Relaxed structures: Fm-3m Au(110) on Fm-3m ScN(100)

5 cells of Au(110) on 6 of ScN(100), with [1-11] along [01-3]; the film is strained by +3.9% and −2.0% in the plane and −1.5% along its normal. The learned potential PET-MAD placed the film on the substrate, for up to three pairs of terminations. DFT then relaxed up to 6 Å on each side of the interface, with the rest of the substrate held and the rest of the film rigid, and the same atoms of each slab alone.

The interface (Au40N60Sc60), relaxed in r2SCAN+rVV10:
160
Lattice="3.1844 6.3688 0 -6.3688 6.3688 0 0 0 46.08" pbc="T T F"
N 0 3.183 6.828
N -3.184 6.367 6.828
N 0 6.367 6.828
N 3.185 6.367 6.828
N -3.184 9.552 6.828
N 0 9.552 6.828
Sc -1.592 4.775 6.856
Sc 1.592 4.775 6.856
Sc -4.777 7.96 6.856
Sc -1.592 7.96 6.856
Sc 1.592 7.96 6.856
Sc -1.592 11.144 6.856
Sc -3.182 3.185 9.029
Sc 0.003 3.185 9.029
N -1.594 4.775 9.013
N 1.591 4.775 9.013
Sc -6.366 6.369 9.029
Sc -3.182 6.369 9.029
Sc 0.003 6.369 9.029
N -4.778 7.96 9.013
N -1.594 7.96 9.013
N 1.591 7.96 9.013
Sc -3.182 9.553 9.029
N -1.594 11.144 9.013
N 0 0 11.248
Sc -1.592 1.592 11.248
N -3.184 3.184 11.248
N 0 3.184 11.248
Sc -4.777 4.777 11.248
Sc -1.592 4.777 11.248
Sc 1.592 4.777 11.248
N -3.184 6.369 11.248
N 0 6.369 11.248
Sc -4.777 7.961 11.248
Sc -1.592 7.961 11.248
N -3.184 9.553 11.248
Sc 0 0 13.5
N -1.592 1.592 13.5
Sc -3.184 3.184 13.5
Sc 0 3.184 13.5
N -4.777 4.777 13.5
N -1.592 4.777 13.5
N 1.592 4.777 13.5
Sc -3.184 6.369 13.5
Sc 0 6.369 13.5
N -4.777 7.961 13.5
N -1.592 7.961 13.5
Sc -3.184 9.553 13.5
N 0 0 15.751
Sc -1.592 1.592 15.751
N -3.184 3.184 15.751
N 0 3.184 15.751
Sc -4.777 4.777 15.751
Sc -1.592 4.777 15.751
Sc 1.592 4.777 15.751
N -3.184 6.369 15.751
N 0 6.369 15.751
Sc -4.777 7.961 15.751
Sc -1.592 7.961 15.751
N -3.184 9.553 15.751
Sc 0 0 18.003
N -1.592 1.592 18.003
Sc -3.184 3.184 18.003
Sc 0 3.184 18.003
N -4.777 4.777 18.003
N -1.592 4.777 18.003
N 1.592 4.777 18.003
Sc -3.184 6.369 18.003
Sc 0 6.369 18.003
N -4.777 7.961 18.003
N -1.592 7.961 18.003
Sc -3.184 9.553 18.003
N 0 0 20.255
Sc -1.592 1.592 20.255
N -3.184 3.184 20.255
N 0 3.184 20.255
Sc -4.777 4.777 20.255
Sc -1.592 4.777 20.255
Sc 1.592 4.777 20.255
N -3.184 6.369 20.255
N 0 6.369 20.255
Sc -4.777 7.961 20.255
Sc -1.592 7.961 20.255
N -3.184 9.553 20.255
Sc 0.001 0.001 22.493
N -1.592 1.593 22.482
Sc -3.184 3.184 22.494
Sc -0.001 3.183 22.495
N -4.775 4.776 22.48
N -1.589 4.777 22.495
N 1.591 4.778 22.494
Sc -3.182 6.369 22.496
Sc 0.001 6.372 22.495
N -4.773 7.961 22.501
N -1.594 7.961 22.502
Sc -3.183 9.553 22.495
Sc -1.594 1.594 24.73
Sc -4.771 4.777 24.721
Sc -1.577 4.784 24.738
Sc 1.583 4.773 24.73
N -6.361 6.375 24.718
Sc -4.768 7.965 24.74
Sc -1.601 7.957 24.745
N -0.003 9.549 24.728
N 0.009 3.185 24.755
N -3.171 6.377 24.755
N -0.005 6.371 24.755
N -3.195 9.545 24.752
N -4.771 4.774 26.844
N -1.593 1.596 26.87
N -1.578 4.776 26.916
N 1.61 4.792 26.906
Sc -6.352 6.362 26.893
Sc -0.012 9.561 26.916
Sc -0.042 3.162 26.987
Sc -3.172 6.316 26.979
Sc 0.049 6.38 26.992
N -4.784 7.949 26.966
N -1.6 7.969 26.968
Sc -3.196 9.619 26.967
Au -4.747 7.373 29.188
Au -1.905 8.375 29.187
Au -0.281 4.696 29.513
Au 2.196 5.955 29.48
Au -2.687 3.392 29.638
Au -1.831 11.095 30.377
Au -2.533 6.027 30.608
Au -4.288 9.758 30.589
Au -0.486 2.118 30.719
Au 0.102 7.201 30.801
Au -4.657 7.205 32.044
Au -2.088 8.61 32.004
Au -2.722 3.454 32.34
Au -0.181 4.672 32.274
Au 2.367 5.928 32.252
Au -2.443 6.058 33.539
Au -4.278 9.727 33.548
Au -0.46 2.118 33.595
Au 0.109 7.252 33.614
Au -1.776 11.077 33.55
Au -2.722 3.426 35.044
Au -0.174 4.7 35.044
Au 2.373 5.974 35.044
Au -4.632 7.247 35.044
Au -2.085 8.521 35.044
Au -0.49 2.152 36.413
Au -2.4 5.974 36.413
Au 0.147 7.248 36.413
Au -4.311 9.795 36.413
Au -1.763 11.069 36.413
Au -2.718 3.423 38.019
Au -0.17 4.697 38.019
Au 2.377 5.97 38.019
Au -4.628 7.244 38.019
Au -2.081 8.518 38.019
Au -0.489 2.149 39.211
Au -2.4 5.97 39.211
Au 0.148 7.244 39.211
Au -4.31 9.791 39.211
Au -1.763 11.065 39.211

The strained slab of Fm-3m Au(110) alone (Au40), relaxed in r2SCAN+rVV10:
40
Lattice="3.1844 6.3688 0 -6.3688 6.3688 0 0 0 23.04" pbc="T T F"
Au -2.723 3.426 6.609
Au -0.176 4.699 6.609
Au 2.372 5.973 6.609
Au -4.634 7.247 6.609
Au -2.086 8.521 6.609
Au -0.495 2.152 7.805
Au -2.405 5.973 7.805
Au 0.142 7.247 7.805
Au -4.316 9.794 7.805
Au -1.768 11.068 7.805
Au -2.726 3.426 9.41
Au -0.178 4.7 9.41
Au 2.369 5.973 9.41
Au -4.636 7.247 9.41
Au -2.089 8.521 9.41
Au -0.497 2.153 10.771
Au -2.407 5.974 10.771
Au 0.14 7.248 10.771
Au -4.318 9.795 10.771
Au -1.77 11.069 10.771
Au -2.726 3.427 12.263
Au -0.179 4.701 12.263
Au 2.369 5.974 12.263
Au -4.637 7.248 12.263
Au -2.089 8.522 12.263
Au -0.494 2.153 13.632
Au -2.405 5.975 13.632
Au 0.143 7.248 13.632
Au -4.315 9.796 13.632
Au -1.768 11.07 13.632
Au -2.722 3.424 15.238
Au -0.175 4.697 15.238
Au 2.373 5.971 15.238
Au -4.633 7.245 15.238
Au -2.085 8.519 15.238
Au -0.493 2.15 16.43
Au -2.404 5.971 16.43
Au 0.143 7.245 16.43
Au -4.315 9.792 16.43
Au -1.767 11.066 16.43
